Relaxed structures from a DFT study of CH4 adsorbed on Si(100)-(2×1), with one Cl on each dimer atom

They can include metastable forms and reference structures, such as a clean host or a free molecule. Learned potentials proposed many of the starting structures, and made any amorphous part.

A slab (CCl8H20Si56), relaxed in r2SCAN+rVV10 with the first 32 atoms held:
85
Lattice="10.8715 0 0 0 10.8715 0 0 0 28" pbc="T T F"
H 0.805 0.805 5.004
H 6.24 0.804 5
H 1.913 1.913 5.004
H 7.35 1.914 5
H 3.523 3.523 5.004
H 8.958 3.522 5
H 4.63 4.63 5.004
H 10.068 4.632 5
H 0.804 6.24 5
H 6.241 6.241 5.004
H 7.348 7.348 5.004
H 1.914 7.35 5
H 3.522 8.958 5
H 8.959 8.959 5.004
H 4.632 10.068 5
H 10.066 10.066 5.004
Si 0 0 5.927
Si 5.436 0 5.927
Si 2.718 2.718 5.927
Si 8.154 2.718 5.927
Si 0 5.436 5.927
Si 5.436 5.436 5.927
Si 2.718 8.154 5.927
Si 8.154 8.154 5.927
Si 4.077 1.359 7.286
Si 9.513 1.359 7.286
Si 1.359 4.077 7.286
Si 6.795 4.077 7.286
Si 4.077 6.795 7.286
Si 9.513 6.795 7.286
Si 1.359 9.513 7.286
Si 6.795 9.513 7.286
Si 8.132 0.022 8.643
Si 5.458 2.696 8.643
Si 10.85 2.74 8.643
Si 8.176 5.414 8.643
Si 2.696 5.458 8.643
Si 0.022 8.132 8.643
Si 5.414 8.176 8.643
Si 2.74 10.85 8.643
Si 1.359 1.359 9.922
Si 4.077 4.077 9.922
Si 6.795 6.795 9.922
Si 9.513 9.513 9.922
Si 6.795 1.359 10.077
Si 9.513 4.077 10.077
Si 1.359 6.795 10.077
Si 4.077 9.513 10.077
Si 0 0 11.244
Si 2.719 2.718 11.244
Si 5.436 5.436 11.244
Si 8.154 8.154 11.244
Si 5.436 0 11.474
Si 8.154 2.718 11.474
Si 0 5.436 11.473
Si 2.718 8.154 11.474
Si 9.578 1.294 12.724
Si 4.012 1.425 12.725
Si 1.425 4.011 12.723
Si 6.73 4.143 12.725
Si 4.143 6.729 12.725
Si 9.447 6.861 12.724
Si 6.86 9.447 12.725
Si 1.294 9.578 12.725
Si 2.215 0.504 13.937
Si 0.504 2.215 13.937
Si 4.933 3.222 13.938
Si 3.221 4.932 13.937
Si 7.65 5.94 13.938
Si 5.939 7.65 13.938
Si 10.368 8.658 13.937
Si 8.658 10.368 13.938
Cl 2.71 0.007 15.873
Cl 0.01 2.716 15.871
Cl 5.429 2.725 15.873
Cl 2.718 5.426 15.871
Cl 8.147 5.446 15.874
Cl 5.443 8.146 15.873
Cl 10.863 8.157 15.872
Cl 8.163 10.865 15.873
H 10.811 5.445 17.438
C 0.211 5.483 18.49
H 0.864 6.336 18.663
H 0.731 4.567 18.763
H 10.183 5.587 19.094

A slab (CCl8H20Si56), relaxed in r2SCAN+rVV10 with the first 32 atoms held:
85
Lattice="10.8715 0 0 0 10.8715 0 0 0 28" pbc="T T F"
H 0.805 0.805 5.004
H 6.24 0.804 5
H 1.913 1.913 5.004
H 7.35 1.914 5
H 3.523 3.523 5.004
H 8.958 3.522 5
H 4.63 4.63 5.004
H 10.068 4.632 5
H 0.804 6.24 5
H 6.241 6.241 5.004
H 7.348 7.348 5.004
H 1.914 7.35 5
H 3.522 8.958 5
H 8.959 8.959 5.004
H 4.632 10.068 5
H 10.066 10.066 5.004
Si 0 0 5.927
Si 5.436 0 5.927
Si 2.718 2.718 5.927
Si 8.154 2.718 5.927
Si 0 5.436 5.927
Si 5.436 5.436 5.927
Si 2.718 8.154 5.927
Si 8.154 8.154 5.927
Si 4.077 1.359 7.286
Si 9.513 1.359 7.286
Si 1.359 4.077 7.286
Si 6.795 4.077 7.286
Si 4.077 6.795 7.286
Si 9.513 6.795 7.286
Si 1.359 9.513 7.286
Si 6.795 9.513 7.286
Si 8.132 0.022 8.643
Si 5.458 2.696 8.643
Si 10.85 2.74 8.643
Si 8.176 5.414 8.643
Si 2.696 5.458 8.643
Si 0.022 8.132 8.643
Si 5.414 8.176 8.643
Si 2.74 10.85 8.643
Si 1.359 1.359 9.922
Si 4.077 4.077 9.922
Si 6.795 6.795 9.922
Si 9.512 9.513 9.922
Si 6.795 1.359 10.077
Si 9.513 4.077 10.077
Si 1.359 6.795 10.077
Si 4.077 9.513 10.077
Si 0 0 11.244
Si 2.718 2.718 11.243
Si 5.436 5.436 11.243
Si 8.153 8.154 11.245
Si 5.436 0 11.474
Si 8.154 2.718 11.474
Si 0 5.436 11.474
Si 2.718 8.154 11.473
Si 9.578 1.293 12.725
Si 4.012 1.424 12.724
Si 1.424 4.011 12.723
Si 6.729 4.143 12.725
Si 4.143 6.729 12.723
Si 9.447 6.86 12.725
Si 6.86 9.447 12.726
Si 1.293 9.578 12.724
Si 2.215 0.504 13.936
Si 0.504 2.215 13.937
Si 4.932 3.221 13.937
Si 3.221 4.932 13.935
Si 7.65 5.94 13.938
Si 5.938 7.65 13.938
Si 10.368 8.657 13.938
Si 8.657 10.368 13.938
Cl 2.711 0.011 15.874
Cl 0.009 2.711 15.873
Cl 5.428 2.727 15.873
Cl 2.727 5.43 15.87
Cl 8.146 5.445 15.874
Cl 5.436 8.143 15.873
Cl 10.869 8.163 15.873
Cl 8.161 10.863 15.874
H 2.677 8.326 17.568
C 2.677 7.793 18.517
H 1.804 7.144 18.564
H 3.581 7.192 18.593
H 2.643 8.507 19.338
